Relaxed structures: amorphous SiO2/HfO2 with an oxide layer of 75% Nd and 25% Ge

Each slab has the added oxide between SiO2 below and HfO2 above. Learned potentials melted, quenched and relaxed it. DFT then relaxed only its middle, for up to 12 steps.

A slab (Ge2Hf24Nd6O109Si24), relaxed in r2SCAN:
165
Lattice="10.5 0 0 0 10.5 0 0 0 29" pbc="T T F"
O 7.792 6.409 5.148
O 9.318 0.576 5.262
O 4.4 3.028 5.338
O 6.5 4.325 5.301
O 5.131 6.697 5.256
O 0.735 9.336 5.286
O 9.634 3.344 5.432
O 1.735 3.892 5.523
O 2.828 7.731 5.545
O 7.236 1.981 5.587
O 10.344 5.91 5.639
Si 6.416 5.857 5.723
Si 8.843 1.992 5.922
Si 5.953 2.95 5.903
O 9.013 8.357 5.902
Si 0.259 4.372 6.042
Si 9.833 9.723 5.998
Si 9.035 6.769 6.104
Si 2.049 9.017 6.143
Si 3.193 3.701 6.251
O 2.794 10.474 6.25
Si 3.943 6.858 6.359
O 3.531 5.275 6.732
O 3.059 2.506 7.374
O 6.294 5.914 7.352
O 9.304 1.963 7.491
O 5.747 2.725 7.492
Si 2.815 0.906 7.603
O 4.352 7.884 7.595
O 1.593 8.544 7.626
O 9.842 10.011 7.598
O 0.318 4.396 7.67
O 8.743 6.346 7.676
Si 10.226 0.905 8.325
O 1.346 0.961 8.294
O 3.918 0.04 8.488
Si 7.461 5.685 8.454
O 7.516 4.09 8.771
O 1.59 6.303 8.874
Si 4.212 8.95 8.854
Si 6.269 3.07 8.983
Si 1.173 4.756 9.023
Si 1.603 7.899 9.104
O 2.513 3.847 9.236
O 6.986 1.786 9.696
O 7.082 6.649 9.664
O 9.59 1 9.828
O 2.991 8.395 9.754
O 5.479 8.964 9.844
O 5.064 3.682 9.899
O 0.43 8.432 10.059
Si 3.514 3.444 10.443
Si 8.161 1.107 10.534
O 0.482 4.53 10.491
O 3.511 1.958 11.064
Si 7.652 6.883 11.147
O 9.233 6.861 11.13
Si 0.041 7.748 11.507
Si 5.456 8.725 11.475
O 2.983 4.56 11.589
Si 1.325 5.036 11.828
O 1.255 6.663 11.79
O 7.049 8.257 11.799
O 7.876 0.465 11.876
O 7.165 5.507 11.875
O 4.624 7.479 11.987
O 5.175 10.173 12.168
Ge 3.999 0.985 12.525
O 10.198 8.78 12.652
O 8.642 3.382 12.828
Nd 4.674 5.575 13.119
O 0.921 4.448 13.233
Si 7.903 4.796 13.166
O 2.634 0.322 13.254
O 4.924 2.227 13.415
O 9.883 1.039 13.879
O 8.893 5.854 13.882
Nd 7.813 9.866 14.025
Si 9.071 2.384 14.122
O 6.602 4.706 14.113
Nd 0.924 9.768 14.316
O 7.586 1.812 14.572
O 1.109 7.007 14.678
Ge 5.848 1.996 14.936
Hf 0.118 5.31 14.976
O 4.14 6.457 15.031
O 6.668 8.306 15.235
O 9.67 3.358 15.275
O 5.752 0.364 15.487
O 9.403 9.308 15.668
Nd 7.259 6.284 15.828
O 5.471 3.327 15.969
Hf 2.568 6.988 16.018
O 2.15 9.004 16.131
O 1.755 5.072 16.48
O 9.384 5.707 16.5
Nd 5.78 9.389 17.241
Hf 9.358 8.984 17.565
Nd 9.111 3.718 17.659
O 7.666 7.719 17.737
O 7.262 2.366 17.815
O 3.617 7.647 17.763
O 0.556 7.709 17.847
O 3.815 2.486 17.904
O 0.696 2.745 17.912
Hf 5.61 3.552 17.944
O 3.763 10.337 17.855
Hf 2.36 3.886 18.108
O 6.94 5.129 18.054
Hf 2.131 9.251 18.199
O 0.291 10.348 18.179
O 7.985 10.299 18.193
O 4.213 4.997 18.35
Hf 3.954 1.114 19.43
Hf 7.34 1.204 19.438
Hf 0.615 1.417 19.447
O 9.31 5.347 19.369
O 1.954 5.381 19.393
Hf 3.812 6.601 19.443
Hf 7.591 6.593 19.37
O 5.692 0.062 19.493
Hf 0.35 6.6 19.498
O 2.2 0.126 19.788
O 9.216 2.203 19.838
O 5.691 7.366 19.818
O 5.678 2.646 19.873
O 2.24 2.674 19.941
O 2.198 7.905 19.928
O 9.204 7.913 19.899
O 0.451 1.404 21.576
O 3.948 1.405 21.576
O 7.449 1.406 21.578
O 0.451 6.656 21.568
O 3.951 6.657 21.568
O 7.452 6.657 21.57
O 0.451 3.931 21.766
O 3.948 3.931 21.763
O 7.449 3.933 21.766
O 0.45 9.183 21.766
O 3.956 9.184 21.765
O 7.454 9.185 21.762
Hf 2.203 8.068 22.049
Hf 5.704 8.068 22.049
Hf 2.199 2.814 22.058
Hf 5.698 2.817 22.055
Hf 9.199 2.816 22.057
Hf 9.201 8.068 22.052
Hf 0.451 0.151 23.16
Hf 3.953 0.152 23.159
Hf 7.452 0.152 23.159
Hf 0.452 5.404 23.153
Hf 3.95 5.404 23.151
Hf 7.451 5.405 23.153
O 2.198 1.444 23.534
O 5.696 1.449 23.532
O 9.203 1.447 23.532
O 2.199 6.697 23.521
O 5.701 6.7 23.523
O 9.203 6.698 23.525
O 2.201 4.254 23.583
O 5.698 4.259 23.578
O 9.2 4.257 23.581
O 2.204 9.502 23.579
O 5.706 9.505 23.581
O 9.199 9.503 23.584

A slab (Ge2Hf24Nd6O109Si24), relaxed in r2SCAN:
165
Lattice="10.5 0 0 0 10.5 0 0 0 29" pbc="T T F"
O 3.676 7.601 5.112
O 3.082 10.198 5.246
O 5.307 5.463 5.327
O 2.122 2.226 5.409
O 2.661 4.949 5.403
O 0.123 4.007 5.604
O 5.762 9.239 5.619
Si 3.829 6.07 5.709
O 0.396 0.261 5.837
Si 4.127 9.036 5.791
O 7.866 4.524 5.861
O 7.292 7.121 5.852
O 8.358 9.813 5.916
Si 1.979 0.696 5.985
O 8.884 2.026 5.962
Si 1.704 3.715 5.965
Si 6.698 5.622 6.208
Si 9.169 3.607 6.286
Si 7.172 8.71 6.285
Si 9.377 0.523 6.414
O 3.804 6.419 7.292
O 4.008 9.13 7.408
O 2.336 0.606 7.579
O 1.901 3.538 7.568
O 6.119 5.39 7.76
O 9.402 3.874 7.871
O 7.287 8.563 7.919
O 9.405 0.626 8.041
O 8.967 6.445 8.155
Si 3.455 10.267 8.403
Si 4.685 5.792 8.483
Si 9.754 5.168 8.776
O 0.86 5.498 8.828
Si 8.414 7.812 8.829
O 4.608 0.813 8.926
Si 2.025 4.361 8.963
O 9.702 8.764 9.073
O 3.598 4.756 9.159
Si 9.756 10.355 9.438
O 5.104 6.877 9.589
O 2.782 9.598 9.71
O 0.627 0.52 9.912
O 7.659 7.448 10.222
O 1.477 3.654 10.341
Si 4.52 1.395 10.441
O 9.571 4.848 10.38
O 5.294 2.794 10.476
O 6.656 5.038 10.6
Si 6.327 6.618 10.623
Si 1.971 0.108 10.722
O 8.802 10.406 10.786
O 2.947 1.425 10.86
Si 0.331 4.324 11.296
Si 6.261 3.695 11.423
O 5.212 0.361 11.477
O 7.638 2.806 11.643
O 5.782 7.114 12.036
O 1.605 9.937 12.09
O 1.008 5.491 12.226
O 10.196 3.242 12.346
Si 8.63 10.14 12.373
O 7.114 9.692 12.69
Si 8.751 2.638 12.79
O 5.599 4.04 12.811
Si 5.612 10.24 12.885
O 3.234 6.733 13.005
O 8.97 1.05 13.159
Si 4.744 7.348 13.221
O 9.501 9.097 13.286
Si 2.137 5.551 13.414
O 4.611 9.002 13.352
O 2.661 4.125 13.836
O 5.514 0.752 14.14
Nd 1.471 9.059 14.073
O 8.274 3.202 14.221
O 5.417 6.831 14.564
O 1.339 6.274 14.736
O 8.62 6.906 14.697
Nd 5.774 2.995 14.768
O 2.487 0.351 14.936
Ge 8.838 8.555 14.97
Nd 2.026 2.485 15.32
Nd 9.175 4.956 15.525
O 3.125 8.188 15.595
O 7.549 9.461 15.728
O 10.307 9.125 15.828
Nd 4.403 10.042 15.923
Nd 8.755 1.114 16.056
O 10.475 3.071 16.138
O 6.956 4.696 16.078
Ge 2.355 6.749 16.179
O 4.067 2.764 16.31
Hf 5.519 6.01 16.317
O 3.568 5.519 16.399
O 6.898 2.121 16.626
O 1.344 7.117 17.522
O 5.824 7.379 17.607
O 1.891 2.217 17.845
O 8.997 4.783 17.895
O 8.878 7.544 17.892
O 1.737 9.963 17.907
O 5.666 10.094 17.857
O 8.922 10.149 17.98
O 8.989 2.272 18.095
Hf 3.543 3.577 18.14
O 5.406 4.65 18.086
O 1.835 4.691 18.094
Hf 7.27 3.498 18.157
Hf 0.131 8.775 18.155
Hf 7.25 8.749 18.255
Hf 0.229 3.371 18.352
O 3.937 1.953 19.224
Hf 2.007 0.706 19.401
O 3.648 7.125 19.395
O 6.956 1.979 19.48
Hf 1.915 6.159 19.529
Hf 8.926 6.153 19.506
Hf 5.383 0.615 19.563
Hf 8.943 0.884 19.601
Hf 5.356 6.154 19.584
O 0.202 7.306 19.693
O 7.123 7.287 19.743
O 0.264 1.937 19.783
O 7.266 4.719 19.918
O 0.1 9.944 19.936
O 0.084 4.724 19.976
O 3.659 4.663 19.992
O 7.228 9.934 19.976
O 3.656 10.062 20.042
O 1.917 0.609 21.638
O 5.417 0.612 21.633
O 8.908 0.611 21.635
O 1.919 5.861 21.643
O 5.422 5.864 21.645
O 8.911 5.862 21.646
O 1.922 3.332 21.831
O 5.419 3.335 21.837
O 8.917 3.335 21.834
O 1.921 8.582 21.834
O 5.423 8.581 21.837
O 8.919 8.582 21.834
Hf 0.17 4.449 22.123
Hf 3.671 4.448 22.125
Hf 7.168 4.452 22.128
Hf 0.169 9.697 22.12
Hf 3.672 9.696 22.118
Hf 7.17 9.698 22.118
Hf 1.92 1.859 23.221
Hf 5.418 1.858 23.221
Hf 8.916 1.861 23.22
Hf 1.921 7.111 23.226
Hf 5.422 7.111 23.231
Hf 8.919 7.112 23.23
O 0.162 0.564 23.591
O 3.672 0.562 23.591
O 7.165 0.565 23.592
O 0.171 3.005 23.644
O 0.171 5.815 23.598
O 3.67 5.814 23.6
O 7.167 5.815 23.608
O 0.17 8.257 23.649
O 3.671 8.256 23.648
O 3.667 3.004 23.651
O 7.168 3.007 23.651
O 7.173 8.26 23.653

A slab (Ge2Hf24Nd6O109Si24), relaxed in r2SCAN:
165
Lattice="10.5 0 0 0 10.5 0 0 0 29" pbc="T T F"
O 2.317 4.683 5.019
O 4.77 3.497 5.213
O 10.159 4.002 5.182
O 4.715 6.122 5.29
O 7.372 3.883 5.572
Si 3.841 4.795 5.612
O 1.594 2.268 5.793
Si 1.159 3.825 5.808
O 6.919 7.622 5.824
O 6.469 1.469 6.045
Si 6.066 3.047 6.096
Si 8.874 3.632 6.133
O 2.811 0.039 6.166
O 8.157 9.908 6.166
Si 5.41 7.195 6.3
O 8.982 2.022 6.427
O 4.389 8.449 6.368
O 9.612 7.793 6.58
Si 7.846 0.887 6.723
Si 8.081 8.376 6.708
Si 2.26 1.358 6.942
Si 3.17 9.232 7.059
O 3.602 4.779 7.211
O 1.856 8.238 7.226
O 1.033 4.197 7.395
O 8.996 4.578 7.456
O 5.712 3.369 7.668
Si 0.318 7.854 7.701
O 3.384 2.216 7.754
O 5.585 6.609 7.815
O 1.217 0.791 8.045
Si 4.162 3.597 8.153
O 7.768 0.681 8.308
Si 10.361 4.846 8.309
O 7.567 8.204 8.267
O 3.718 9.927 8.435
O 0.245 6.421 8.475
O 10.392 9.069 8.677
Si 6.399 7.36 9.024
Si 0.352 0.073 9.176
O 9.762 1.192 9.547
O 10.283 4.137 9.743
O 5.573 8.6 9.703
Si 4.609 9.858 9.745
O 4.28 3.657 9.788
O 5.254 0.85 9.915
Si 8.205 0.881 9.872
O 6.688 6.311 10.175
O 8.187 9.925 10.64
O 1.074 10.494 10.627
Ge 4.404 2.16 10.696
O 7.663 1.986 10.899
O 2.756 1.837 11.048
O 3.666 9.639 11.031
Si 0.335 4.315 11.25
O 1.407 5.466 11.406
Si 1.372 1.255 11.621
O 0.56 2.772 11.875
O 9.578 5.019 12.145
O 8.208 7.712 12.142
Si 8.307 9.338 12.153
O 5.089 2.201 12.344
Nd 6.448 6.382 12.369
Nd 0.272 7.204 12.486
Si 3.932 9.091 12.5
O 2.719 8.001 12.725
O 5.28 8.291 12.796
O 9.822 9.435 12.764
O 1.269 0.698 13.109
Nd 7.547 2.022 13.131
O 7.266 10.203 13.076
O 7.492 4.46 13.528
O 4.014 10.433 13.491
Si 4.244 1.58 13.66
Si 9.026 4.87 13.691
O 3.004 2.502 13.972
O 9.506 1.399 14.297
Si 2.468 7.567 14.322
Hf 0.955 2.399 14.364
O 1.714 6.153 14.357
O 9.32 6.351 14.402
O 10.034 3.947 14.482
O 1.207 8.607 14.59
Hf 10.26 10.111 14.719
O 5.423 1.563 14.804
O 6.698 7.106 14.995
Nd 6.052 9.345 14.958
O 3.719 8.102 15.18
O 8.486 9.039 15.192
Ge 8.291 7.346 15.601
O 1.32 0.908 15.707
O 1.414 3.412 16.046
Nd 0.441 5.435 16.34
Nd 2.372 9.245 16.665
O 0.034 9.489 16.68
Hf 5.319 1.877 16.943
O 6.341 0.116 17.081
O 6.656 3.261 17.135
O 9.061 6.835 17.069
O 1.533 7.146 17.306
O 3.532 0.621 17.439
Hf 1.939 2.11 17.449
O 3.766 3.184 17.508
O 9.145 4.001 18.12
O 8.861 0.278 18.179
Si 10.283 10.075 18.177
O 3.763 7.693 18.279
O 6.853 7.342 18.4
O 0.983 0.632 18.459
O 1.404 3.716 18.686
Hf 7.196 3.863 18.909
O 5.452 1.616 19.035
Hf 7.116 0.243 19.075
O 10.473 8.697 19.074
Hf 1.783 7.395 19.224
Hf 8.746 7.367 19.165
O 5.411 4.962 19.279
Hf 3.647 3.974 19.374
O 0.098 6.147 19.395
Hf 5.238 7.383 19.436
Hf 3.886 0.269 19.488
Hf 10.247 4.263 19.65
O 5.423 9.46 19.601
O 2.959 2.088 19.921
O 7.776 2.196 19.891
O 8.123 5.509 19.948
O 2.751 5.7 19.939
O 2.584 9.209 19.918
O 7.962 9.07 19.976
O 4.064 0.382 21.553
O 9.315 0.375 21.561
O 4.062 3.884 21.557
O 9.312 3.881 21.56
O 4.057 7.391 21.555
O 9.309 7.38 21.559
O 1.538 0.383 21.748
O 1.536 3.884 21.749
O 1.533 7.385 21.748
O 6.789 0.382 21.753
O 6.789 3.882 21.754
O 6.784 7.383 21.751
Hf 2.654 2.133 22.038
Hf 7.904 2.131 22.046
Hf 2.651 5.636 22.039
Hf 7.901 5.634 22.045
Hf 2.653 9.134 22.037
Hf 7.902 9.132 22.044
Hf 0.072 0.379 23.14
Hf 5.317 0.381 23.138
Hf 0.069 3.881 23.142
Hf 5.317 3.881 23.141
Hf 0.067 7.382 23.141
Hf 5.314 7.384 23.139
O 4.025 2.135 23.51
O 9.278 2.134 23.516
O 4.022 5.638 23.51
O 9.275 5.634 23.515
O 4.024 9.138 23.511
O 9.275 9.131 23.517
O 1.218 2.131 23.561
O 6.465 2.131 23.567
O 1.216 5.633 23.564
O 6.462 5.633 23.567
O 1.217 9.133 23.564
O 6.465 9.13 23.566

A slab (Ge2Hf24Nd6O109Si24), relaxed in r2SCAN:
165
Lattice="10.5 0 0 0 10.5 0 0 0 30" pbc="T T F"
O 1.498 8.148 5.477
O 4.139 8.991 5.606
O 9.318 9.075 5.578
O 6.758 9.815 5.846
O 3.448 6.298 5.896
Si 2.994 7.885 6.08
Si 0.307 8.926 6.268
O 0.81 10.486 6.371
Si 5.265 9.789 6.532
Si 8.231 9.89 6.505
O 5.073 0.924 6.707
O 8.931 0.849 6.896
O 4.364 3.748 6.937
O 0.397 2.699 7.149
Si 3.603 5.219 7.157
Si 0.012 1.104 7.259
Si 4.455 2.186 7.544
O 2.082 4.79 7.588
O 2.952 1.601 7.742
O 2.825 8.132 7.687
O 10.45 8.149 7.686
O 5.263 8.869 7.91
O 8.076 9.159 7.938
Si 1.056 3.74 8.257
O 4.382 6.175 8.265
O 8.307 6.559 8.357
Si 4.171 7.804 8.546
Si 9.045 8.014 8.515
O 0.596 0.721 8.757
O 5.297 2.321 8.943
Si 2.056 1.378 9.075
O 6.665 4.502 9.058
O 10.365 4.466 9.064
O 1.79 2.931 9.487
Si 7.778 5.587 9.601
Si 6.152 3.22 9.946
O 9.274 8.426 10.048
O 7.359 2.166 10.106
O 4.028 7.891 10.118
O 2.755 0.497 10.229
Si 10.113 3.927 10.64
O 8.634 4.668 10.669
O 9.813 2.294 10.81
O 7.566 6.719 10.912
Si 8.307 1.912 11.342
O 5.618 3.783 11.328
Si 8.842 7.7 11.41
Si 3.795 7.748 11.7
O 1.187 9.393 11.715
Si 2.472 10.368 11.693
O 8.133 0.364 11.753
O 0.439 4.213 11.963
O 10.237 7.099 11.971
O 2.369 7.139 12.144
O 3.759 9.395 12.125
O 5.027 7.143 12.524
Si 1.006 7.96 12.567
O 8.301 8.598 12.649
O 2.364 1.135 12.716
O 8.084 2.795 12.673
Nd 6.826 4.962 12.807
Si 8.511 10.167 13.157
Nd 10.209 2.91 13.676
O 9.825 0.339 13.796
Nd 5.452 8.908 13.957
O 8.741 4.833 14.12
O 0.845 8.327 14.101
Si 2.909 1.367 14.241
O 4.29 2.212 14.26
O 7.368 10.185 14.332
O 3.34 10.346 14.677
O 5.638 4.402 14.752
O 6.771 7.287 14.937
O 1.73 1.987 15.153
Si 5.381 2.885 15.266
O 6.763 2.08 15.399
O 0.207 5.746 15.43
Si 9.238 5.07 15.611
O 3.999 8.028 15.73
Nd 0.31 9.762 15.746
Hf 7.287 0.41 16.319
O 9.503 3.599 16.252
Nd 4.865 5.953 16.338
Si 7.592 7.431 16.326
Ge 3.752 9.661 16.294
O 5.418 10.176 16.332
O 2.71 5.191 16.492
O 8.302 5.984 16.563
O 8.674 8.631 16.631
O 9.184 0.888 16.665
O 4.73 2.97 16.776
Ge 1.235 6.057 16.793
O 1.182 7.758 17.107
O 2.287 10.115 17.094
O 6.377 7.559 17.411
Nd 2.22 3.06 17.562
Hf 8.985 2.521 17.927
O 7.056 1.536 18.074
O 0.691 5.08 18.186
O 5.599 5.278 18.409
O 0.34 2.26 18.527
Hf 5.706 3.203 18.631
O 0.306 9.931 18.568
O 7.661 3.914 18.677
O 4.066 9.677 18.692
Hf 2.114 8.676 18.771
O 7.362 9.504 18.769
Hf 9.269 8.605 18.945
O 3.762 3.727 19.049
O 3.576 7.18 18.955
Hf 5.572 8.315 19.111
O 8.671 6.797 19.372
O 0.604 7.59 19.695
O 2.32 1.595 19.782
O 8.983 1.611 19.938
Hf 0.422 0.818 20.034
O 5.525 1.667 20.043
Hf 4.077 5.463 20.046
Hf 7.305 0.532 20.107
Hf 7.373 5.435 20.052
Hf 0.317 5.673 20.116
Hf 3.876 0.521 20.239
O 5.823 6.873 20.386
O 2.12 4.938 20.618
O 2.166 9.681 20.593
O 9.141 9.663 20.628
O 5.725 4.26 20.669
O 9.203 4.582 20.678
O 5.666 9.68 20.684
O 0.419 0.416 22.277
O 3.904 0.408 22.272
O 7.424 0.41 22.277
O 0.421 5.665 22.272
O 3.92 5.661 22.275
O 7.402 5.664 22.277
O 0.414 3.142 22.475
O 3.913 3.132 22.458
O 7.409 3.138 22.465
O 0.419 8.388 22.464
O 3.917 8.384 22.466
O 7.421 8.388 22.474
Hf 2.167 4.255 22.756
Hf 5.659 4.257 22.76
Hf 9.162 4.253 22.757
Hf 2.168 9.506 22.758
Hf 5.667 9.499 22.756
Hf 9.171 9.507 22.763
Hf 0.415 1.669 23.861
Hf 3.911 1.668 23.853
Hf 7.412 1.671 23.855
Hf 0.419 6.921 23.855
Hf 3.916 6.918 23.859
Hf 7.415 6.917 23.861
O 2.163 0.377 24.233
O 5.662 0.377 24.219
O 9.169 0.379 24.235
O 2.169 5.628 24.227
O 5.662 5.625 24.238
O 9.164 5.628 24.223
O 2.169 2.82 24.284
O 5.659 2.818 24.284
O 9.157 2.818 24.283
O 2.166 8.07 24.285
O 5.666 8.067 24.286
O 9.171 8.068 24.287

A slab (Ge2Hf24Nd6O109Si24), relaxed in r2SCAN:
165
Lattice="10.5 0 0 0 10.5 0 0 0 29" pbc="T T F"
O 9.98 6.447 5.036
O 8.835 9.25 5.057
O 1.002 4.284 5.383
O 8.344 1.584 5.464
Si 9.176 7.733 5.675
O 4.013 0.08 5.838
O 3.7 4.014 5.8
O 8.813 4.104 5.778
O 5.351 8.254 5.831
O 2.123 1.965 5.903
Si 10.143 5.045 5.877
O 7.734 7.048 5.867
Si 8.335 0.041 5.986
O 6.27 3.27 6.048
Si 2.203 3.553 6.208
Si 7.845 2.907 6.299
O 1.362 9.98 6.262
O 6.756 10.362 6.325
O 5.545 5.747 6.418
Si 2.582 0.539 6.49
Si 6.294 7.138 6.548
Si 5.262 9.753 6.454
Si 5.084 4.227 6.616
O 10.095 8.07 6.971
O 9.394 0.018 7.241
Si 0.196 9.522 7.327
O 10.331 5.324 7.479
O 1.98 3.914 7.796
O 7.871 2.614 7.914
O 4.989 9.603 8.041
O 2.798 0.661 8.09
O 6.611 7.559 8.095
O 4.756 4.007 8.186
Si 0.583 4.335 8.526
O 10.26 2.956 8.698
O 0.914 9.46 8.776
Si 6.06 8.807 9.017
Si 8.759 2.691 9.257
O 7.345 9.726 9.485
Si 4.774 4.735 9.614
Si 2.6 0.244 9.654
O 6.17 5.505 9.825
O 3.492 5.713 9.751
O 0.862 5.141 9.866
O 8.757 1.29 10.048
Nd 10.108 7.921 9.986
O 3.676 1.371 10.23
O 8.172 3.827 10.241
O 1.266 0.768 10.439
O 5.452 8.36 10.419
O 3.152 9.379 10.36
Si 7.507 0.431 10.6
O 6.237 1.414 10.643
Si 2.118 5.932 10.596
O 1.544 7.382 10.748
Si 7.445 5.188 10.794
O 8.564 6.348 10.76
O 4.743 3.672 10.856
Si 4.815 2.05 11.071
Si 4.19 8.675 11.42
Si 1.146 1.206 11.975
O 2.284 5.19 12.019
O 1.268 2.8 12.08
O 7.848 10.342 12.073
O 3.982 7.291 12.21
O 9.696 8.507 12.179
O 6.939 5.127 12.353
O 10.216 0.721 12.523
O 4.553 9.802 12.563
O 4.576 1.9 12.665
Si 9.275 9.939 12.784
O 2.26 0.491 12.906
Si 1.456 4.131 12.971
Nd 8.829 6.433 13.231
Si 3.839 0.573 13.288
Nd 4.594 5.427 13.27
O 0.029 4.587 13.554
O 2.707 4.016 14.009
O 9.338 9.727 14.4
O 7.269 7.359 14.504
O 3.903 0.693 14.877
O 7.956 1.739 15.201
O 1.272 2.076 15.415
O 1.817 7.893 15.418
O 4.773 3.464 15.485
O 4.44 6.273 15.547
O 9.361 6.123 15.57
Ge 8.671 0.235 15.682
Nd 9.866 3.271 15.703
Hf 2.725 3.348 15.942
Ge 3.452 7.625 16.147
O 1.239 4.7 16.233
O 7.362 9.731 16.225
Nd 5.718 1.068 16.349
Hf 7.872 7.631 16.317
Nd 1.96 10.462 16.327
Hf 0.568 6.567 16.497
O 4.004 9.188 16.584
O 9.914 0.748 16.82
Hf 5.438 4.651 16.932
O 9.767 8.187 17.144
O 6.975 5.977 17.159
O 6.653 3.065 17.291
O 3.133 1.797 17.428
O 2.624 6.91 17.567
O 3.554 4.355 17.748
O 10.233 3.082 18.043
O 6.817 8.192 18.213
O 10.466 6.126 18.417
O 0.949 9.924 18.544
O 6.512 0.716 18.597
Hf 10.241 1.073 18.866
O 5.658 4.658 19.029
Hf 10.351 8.277 19.149
Hf 3.113 2.871 19.202
Hf 6.883 6.289 19.222
Hf 6.82 2.885 19.277
Hf 3.084 6.186 19.332
O 9.026 9.947 19.364
Hf 10.238 4.43 19.464
O 8.213 4.666 19.466
Hf 7.121 9.612 19.492
O 1.885 4.578 19.648
O 1.427 1.908 19.804
O 4.958 6.979 19.838
O 8.61 2.009 19.861
O 4.914 2.251 19.861
O 1.594 7.378 19.915
O 8.525 7.403 19.916
O 3.27 3.398 21.473
O 6.775 3.402 21.475
O 10.272 3.399 21.47
O 10.277 8.648 21.482
O 3.286 8.652 21.48
O 6.781 8.653 21.485
O 3.277 0.875 21.67
O 6.777 0.879 21.677
O 10.277 0.874 21.664
O 3.277 6.128 21.668
O 6.776 6.129 21.675
O 10.277 6.127 21.668
Hf 1.526 1.993 21.954
Hf 5.026 1.994 21.961
Hf 8.528 1.994 21.958
Hf 1.527 7.244 21.963
Hf 5.028 7.245 21.967
Hf 8.528 7.247 21.968
Hf 3.273 4.658 23.054
Hf 6.775 4.659 23.059
Hf 10.274 4.657 23.053
Hf 3.278 9.91 23.062
Hf 6.778 9.911 23.066
Hf 10.279 9.912 23.06
O 1.523 3.368 23.423
O 5.024 3.368 23.428
O 8.526 3.369 23.427
O 1.53 8.619 23.432
O 5.029 8.621 23.437
O 8.529 8.62 23.44
O 1.525 0.561 23.486
O 5.025 0.561 23.491
O 8.532 0.562 23.488
O 1.526 5.808 23.484
O 5.022 5.807 23.49
O 8.527 5.809 23.488
